Relaxed surfaces of Cu2BeSiTe4 (I-4)

Miller indices refer to the conventional cell with roughly a = 5.9 Å, c = 11.6 Å. A slab's termination, or an adsorbate's site, needn't be the most stable one. Unless it was free, the lattice is the bulk crystal's, which may come from another functional.

A (101) slab (3 Be, 6 Cu, 3 Si and 12 Te atoms), relaxed in r2SCAN with the first 10 atoms held:
24
Lattice="5.8921 0 0 -2.9461 6.4779 0 0 0 29.3247" pbc="T T F"
Te 1.511 5.821 11.7
Cu 2.946 3.798 12.378
Te 1.423 1.816 12.977
Cu 0 6.367 13.689
Te -1.511 4.435 14.413
Si 0 2.458 15.001
Te 4.469 0.442 15.668
Be 2.946 5.027 16.313
Te 1.511 3.141 16.947
Cu 2.946 1.119 17.625
Te 0.943 4.382 7.452
Cu 2.911 5.6 8.118
Cu 2.632 3.033 8.751
Te 1.514 0.684 9.164
Si 0.05 5.141 9.724
Te -1.416 3.148 10.427
Be 0.009 1.219 11.078
Te -1.528 5.603 18.213
Cu 0.067 3.746 19.014
Te 4.445 1.759 19.571
Si 2.948 6.217 20.277
Be 2.562 2.168 20.945
Te 1.499 4.292 21.063
Te 1.425 0.49 22.15

A (100) slab (4 Be, 8 Cu, 4 Si and 16 Te atoms), relaxed in r2SCAN:
32
Lattice="5.8921 0 0 0 11.5383 0 0 0 25.9688" pbc="T T F"
Te 1.186 9.361 7.113
Te 5.043 7.327 7.319
Be 2.94 8.497 8.653
Si 0.57 5.542 8.752
Cu 0.455 11.007 8.834
Cu 2.177 3.92 8.955
Te 1.394 1.569 9.935
Te 4.493 4.363 9.995
Te 4.278 10.111 9.952
Te 1.635 7.291 10.27
Be 5.795 2.893 11.437
Si 2.884 0.094 11.463
Cu 5.85 8.772 11.493
Cu 3.071 5.722 11.62
Te 4.402 1.539 12.892
Te 1.4 4.314 12.95
Te 1.546 10.083 13.018
Te 4.437 7.308 13.076
Cu 5.767 11.491 14.349
Cu 2.988 3.003 14.475
Si 0.062 5.863 14.505
Be 3.043 8.663 14.531
Te 1.311 1.522 15.699
Te 4.56 4.342 16.017
Te 1.552 7.338 16.033
Te 4.346 10.132 15.974
Cu 0.769 9.689 17.014
Cu 2.491 5.238 17.135
Si 2.376 11.311 17.217
Be 0.006 2.727 17.316
Te 3.795 1.558 18.65
Te 1.76 3.591 18.856

A (101) slab (6 Be, 12 Cu, 6 Si and 24 Te atoms), relaxed in r2SCAN with the first 22 atoms held:
48
Lattice="5.8921 0 0 0 12.9557 0 0 0 30.0025" pbc="T T F"
Te 1.511 5.821 11.7
Te 4.457 12.298 11.7
Cu 2.946 3.798 12.378
Cu 0 10.276 12.378
Te 1.423 1.816 12.977
Te 4.369 8.294 12.977
Cu 0 6.367 13.689
Cu 2.946 12.845 13.689
Te 4.381 4.435 14.413
Te 1.435 10.913 14.413
Si 0 2.458 15.001
Si 2.946 8.936 15.001
Te 4.469 0.442 15.668
Te 1.523 6.92 15.668
Be 2.946 5.027 16.313
Be 0 11.505 16.313
Te 1.511 3.141 16.947
Te 4.457 9.619 16.947
Cu 2.946 1.119 17.625
Cu 0 7.596 17.625
Te 4.369 5.614 18.224
Te 1.423 12.092 18.224
Te 1.209 4.584 7.584
Te 4.114 10.944 7.616
Cu 0.493 11.421 8.624
Cu 2.653 3.031 8.839
Cu 5.486 9.201 8.941
Te 1.492 0.71 9.131
Te 4.303 7.008 9.075
Si 0.063 5.161 9.656
Si 2.939 11.635 9.71
Te 4.522 3.154 10.466
Te 1.56 9.585 10.479
Be 5.885 1.216 11.027
Be 2.989 7.604 11.003
Cu 0.078 3.762 18.99
Cu 3.048 10.18 19.003
Te 4.418 1.8 19.594
Te 1.513 8.201 19.598
Si 2.966 6.176 20.282
Si 5.871 12.724 20.266
Cu 2.237 11.657 20.738
Be 5.508 8.494 20.923
Be 2.576 2.233 20.988
Te 1.46 4.306 21.096
Te 4.573 10.709 21.181
Te 1.408 0.543 22.235
Te 4.345 6.935 22.205

A (110) slab (3 Be, 6 Cu, 3 Si and 12 Te atoms), relaxed in r2SCAN with the first 8 atoms held:
24
Lattice="7.1163 0 0 -2.2378 6.7553 0 0 0 24.7471" pbc="T T F"
Be 3.558 0 11.305
Te 3.613 2.453 11.296
Cu -1.119 3.378 11.305
Te -0.991 5.932 11.314
Te 2.454 5.948 13.326
Si 0 0 13.388
Cu 2.439 3.378 13.388
Te 0.004 2.556 13.451
Te -1.129 5.867 6.797
Te 3.62 2.669 7.156
Cu 3.123 0.229 7.73
Be 5.726 3.785 7.731
Cu -2.085 6.618 9.031
Te 0.017 2.495 9.181
Si 2.409 3.387 9.225
Te 2.511 5.945 9.336
Te 3.62 2.381 15.506
Be 5.878 3.294 15.469
Te -1.112 5.768 15.454
Cu 1.456 6.272 15.7
Si 2.015 4.014 16.597
Cu 6.789 0.357 17.011
Te -0.019 2.807 17.54
Te 2.559 5.985 18.025

A (102) slab (5 Be, 10 Cu, 5 Si and 20 Te atoms), relaxed in r2SCAN with the first 8 atoms held:
40
Lattice="5.8921 0 0 0 16.4925 0 0 0 22.6383" pbc="T T F"
Cu 0 3.949 11.315
Te 4.369 6.002 11.252
Cu 0 8.072 11.315
Te 4.457 10.205 11.316
Be 0 12.195 11.315
Te 4.469 14.195 11.305
Si 0 16.319 11.315
Te 4.381 1.887 11.386
Te 4.523 1.738 6.787
Te 4.371 14.414 6.915
Te 4.134 10.14 7.058
Te 4.204 5.875 7.265
Cu 5.371 12.258 7.698
Be 5.508 16.251 7.726
Cu 5.348 8.058 7.772
Si 5.084 3.698 8.239
Cu 3.283 2.111 9.059
Cu 3.074 14.3 9.118
Si 2.907 10.2 9.227
Te 1.505 16.397 9.214
Te 1.505 3.99 9.252
Be 2.879 6.132 9.267
Te 1.467 8.067 9.252
Te 1.428 12.284 9.296
Te 1.518 3.842 13.405
Si 2.912 5.973 13.378
Te 1.547 8.173 13.38
Te 1.238 12.173 13.373
Te 1.511 16.275 13.403
Be 2.987 1.806 13.489
Cu 3.158 14.09 13.528
Cu 3.18 10.414 13.58
Si 4.828 12.121 14.535
Be 5.524 8.068 14.771
Cu 5.4 3.831 14.895
Cu 5.338 16.073 14.857
Te 4.361 6.082 15.448
Te 4.211 1.743 15.512
Te 4.447 9.946 15.797
Te 4.17 14.095 15.896

A (110) slab (6 Be, 12 Cu, 6 Si and 24 Te atoms), relaxed in r2SCAN with the first 24 atoms held:
48
Lattice="8.3327 0 0 0 11.5383 0 0 0 26.8837" pbc="T T F"
Te 2.092 1.493 11.296
Te 6.258 7.262 11.296
Cu 0 0 11.359
Si 4.166 0 11.359
Te 6.241 1.493 11.421
Si 0 5.769 11.359
Cu 4.166 5.769 11.359
Te 2.074 7.262 11.421
Cu 2.083 2.885 13.442
Be 6.25 2.885 13.442
Te 8.27 4.276 13.433
Be 2.083 8.654 13.442
Cu 6.25 8.654 13.442
Te 4.104 10.045 13.433
Te 4.229 4.276 13.451
Te 0.062 10.045 13.451
Si 0 0 15.525
Cu 4.166 0 15.525
Te 6.258 1.493 15.463
Cu 0 5.769 15.525
Si 4.166 5.769 15.525
Te 2.092 7.262 15.463
Te 2.074 1.493 15.587
Te 6.241 7.262 15.587
Te 6.218 1.868 6.991
Te 2.016 1.814 7.218
Si 8.216 0.571 7.484
Cu 4.191 0.66 7.783
Te 4.113 4.487 9.105
Te 8.289 10.148 9.116
Te 4.267 10.119 9.198
Cu 6.191 3.032 9.332
Te 0.089 4.404 9.28
Be 2.209 3.112 9.405
Cu 2.082 9.03 9.703
Be 6.323 9.06 9.766
Be 2.01 3.291 17.117
Cu 6.25 3.261 17.181
Be 6.124 8.881 17.478
Cu 2.142 8.801 17.551
Te 8.243 10.173 17.603
Te 4.065 4.35 17.686
Te 0.044 4.379 17.768
Te 4.22 10.256 17.779
Cu 4.142 6.429 19.1
Si 0.116 6.34 19.4
Te 6.316 7.583 19.666
Te 2.115 7.637 19.892
